Relaxed surfaces of TiHf4C5 (R-3m)

Miller indices refer to the conventional cell with roughly a = 3.2 Å, c = 39.5 Å. A slab's termination, or an adsorbate's site, needn't be the most stable one. Unless it was free, the lattice is the bulk crystal's, which may come from another functional.

A (1 0 -1 10) slab (20 C, 16 Hf and 4 Ti atoms), relaxed in r2SCAN:
40
Lattice="3.2448 0 0 0 16.1876 0 0 0 21.9861" pbc="T T F"
C 0 3.212 7.493
C 0 6.512 7.517
C 0 16.104 7.52
Hf 1.622 1.561 7.573
Hf 1.622 4.864 7.579
Hf 1.622 8.167 7.619
C 0 9.809 7.608
C 0 12.849 7.674
Hf 1.622 14.462 7.659
Ti 1.622 11.351 7.793
C 1.622 1.566 9.799
Hf 0 3.206 9.825
C 1.622 4.846 9.814
Hf 0 16.108 9.848
Hf 0 6.484 9.854
C 1.622 8.119 9.852
Hf 0 9.756 9.892
C 1.622 11.395 9.871
Ti 0 12.947 9.905
C 1.622 14.481 9.879
Hf 1.622 1.554 12.094
C 0 3.191 12.134
Hf 1.622 4.825 12.132
Hf 1.622 11.389 12.138
C 0 13.017 12.107
Ti 1.622 14.55 12.081
C 0 16.102 12.115
C 0 6.463 12.172
Hf 1.622 8.104 12.161
C 0 9.743 12.187
Ti 0 16.146 14.193
Hf 0 13.035 14.328
C 1.622 14.648 14.312
C 1.622 1.501 14.378
Hf 0 3.143 14.367
Hf 0 6.445 14.407
Hf 0 9.749 14.414
C 1.622 4.798 14.469
C 1.622 8.097 14.493
C 1.622 11.394 14.466

A (1 0 -1 10) slab with F added as an adsorbate (40 C, 1 F, 32 Hf and 8 Ti atoms), relaxed in r2SCAN with the first 40 atoms held:
81
Lattice="6.4895 0 0 0 16.1876 0 0 0 21.9861" pbc="T T F"
C 0 3.212 6.243
C 3.245 3.212 6.243
Hf 1.622 1.561 6.323
Hf 4.867 1.561 6.323
Hf 1.622 4.864 6.329
Hf 4.867 4.864 6.329
C 0 6.512 6.267
C 3.245 6.512 6.267
C 0 16.104 6.27
C 3.245 16.104 6.27
Hf 1.622 8.167 6.369
Hf 4.867 8.167 6.369
C 0 9.809 6.358
C 3.245 9.809 6.358
C 0 12.849 6.424
C 3.245 12.849 6.424
Hf 1.622 14.462 6.409
Hf 4.867 14.462 6.409
Ti 1.622 11.351 6.543
Ti 4.867 11.351 6.543
C 1.622 1.566 8.549
C 4.867 1.566 8.549
Hf 0 3.206 8.575
Hf 3.245 3.206 8.575
C 1.622 4.846 8.564
C 4.867 4.846 8.564
Hf 0 6.484 8.604
Hf 3.245 6.484 8.604
C 1.622 8.119 8.602
C 4.867 8.119 8.602
Hf 0 9.756 8.642
Hf 3.245 9.756 8.642
C 1.622 11.395 8.621
C 4.867 11.395 8.621
C 1.622 14.481 8.629
C 4.867 14.481 8.629
Hf 0 16.108 8.598
Hf 3.245 16.108 8.598
Ti 0 12.947 8.655
Ti 3.245 12.947 8.655
Hf 1.624 1.561 10.842
Hf 4.865 1.561 10.842
Ti 1.622 14.551 10.831
Ti 4.867 14.551 10.831
C 0 3.194 10.891
C 3.245 3.187 10.876
Hf 1.606 4.845 10.904
Hf 4.884 4.845 10.904
C 0 6.464 10.869
C 3.245 6.463 10.936
Hf 1.606 8.083 10.932
Hf 4.884 8.083 10.932
C 0 9.739 10.944
C 3.245 9.747 10.929
Hf 1.624 11.381 10.888
Hf 4.865 11.381 10.888
C 0 13.017 10.855
C 3.245 13.017 10.857
C 0 16.102 10.864
C 3.245 16.102 10.865
Ti 0 16.147 12.943
Ti 3.245 16.149 12.943
C 1.62 1.49 13.121
C 4.87 1.49 13.121
Hf 0 3.137 13.124
Hf 3.245 3.153 13.118
Hf 0 13.035 13.078
Hf 3.245 13.033 13.078
C 1.622 14.647 13.053
C 4.867 14.647 13.053
C 1.64 4.772 13.207
C 4.85 4.772 13.207
Hf 3.245 6.445 13.17
C 1.64 8.118 13.231
C 4.849 8.118 13.231
Hf 3.245 9.737 13.165
Hf 0 9.753 13.17
C 1.62 11.401 13.207
C 4.87 11.401 13.207
Hf 0 6.442 13.474
F 0 6.431 15.404

A (1 0 -1 10) slab with F added as an adsorbate (40 C, 1 F, 32 Hf and 8 Ti atoms), relaxed in r2SCAN with the first 40 atoms held:
81
Lattice="6.4895 0 0 0 16.1876 0 0 0 21.9861" pbc="T T F"
C 0 3.212 6.243
C 3.245 3.212 6.243
Hf 1.622 1.561 6.323
Hf 4.867 1.561 6.323
Hf 1.622 4.864 6.329
Hf 4.867 4.864 6.329
C 0 6.512 6.267
C 3.245 6.512 6.267
C 0 16.104 6.27
C 3.245 16.104 6.27
Hf 1.622 8.167 6.369
Hf 4.867 8.167 6.369
C 0 9.809 6.358
C 3.245 9.809 6.358
C 0 12.849 6.424
C 3.245 12.849 6.424
Hf 1.622 14.462 6.409
Hf 4.867 14.462 6.409
Ti 1.622 11.351 6.543
Ti 4.867 11.351 6.543
C 1.622 1.566 8.549
C 4.867 1.566 8.549
Hf 0 3.206 8.575
Hf 3.245 3.206 8.575
C 1.622 4.846 8.564
C 4.867 4.846 8.564
Hf 0 6.484 8.604
Hf 3.245 6.484 8.604
C 1.622 8.119 8.602
C 4.867 8.119 8.602
Hf 0 9.756 8.642
Hf 3.245 9.756 8.642
C 1.622 11.395 8.621
C 4.867 11.395 8.621
C 1.622 14.481 8.629
C 4.867 14.481 8.629
Hf 0 16.108 8.598
Hf 3.245 16.108 8.598
Ti 0 12.947 8.655
Ti 3.245 12.947 8.655
Ti 4.867 14.541 10.816
Ti 1.622 14.562 10.834
Hf 1.622 1.574 10.875
Hf 4.867 1.572 10.852
C 0.001 3.189 10.907
C 3.244 3.189 10.907
Hf 1.622 4.808 10.909
Hf 4.867 4.81 10.902
C 0.01 6.47 10.913
C 3.235 6.47 10.913
Hf 1.622 8.097 10.907
Hf 4.867 8.107 10.9
C 3.246 9.746 10.934
C 6.489 9.746 10.934
Hf 1.622 11.389 10.882
Hf 4.867 11.387 10.884
C 3.248 13.014 10.852
C 6.486 13.014 10.852
C 0.01 16.095 10.857
C 3.234 16.095 10.857
Ti 3.264 16.137 12.93
Ti 6.471 16.137 12.93
C 4.867 1.326 13.021
C 1.622 14.615 13.041
C 4.867 14.619 13.05
C 4.867 4.943 13.111
Hf 3.248 6.455 13.146
Hf 6.486 6.455 13.146
Hf 0 13.032 13.075
Hf 3.245 13.032 13.075
C 1.622 1.521 13.156
C 1.622 4.775 13.245
C 1.622 8.125 13.229
C 4.867 8.116 13.232
Hf 0 9.749 13.162
Hf 3.245 9.749 13.162
C 1.622 11.392 13.211
C 4.867 11.392 13.203
Hf 3.284 3.14 13.262
Hf 6.451 3.14 13.262
F 4.867 3.08 14.819
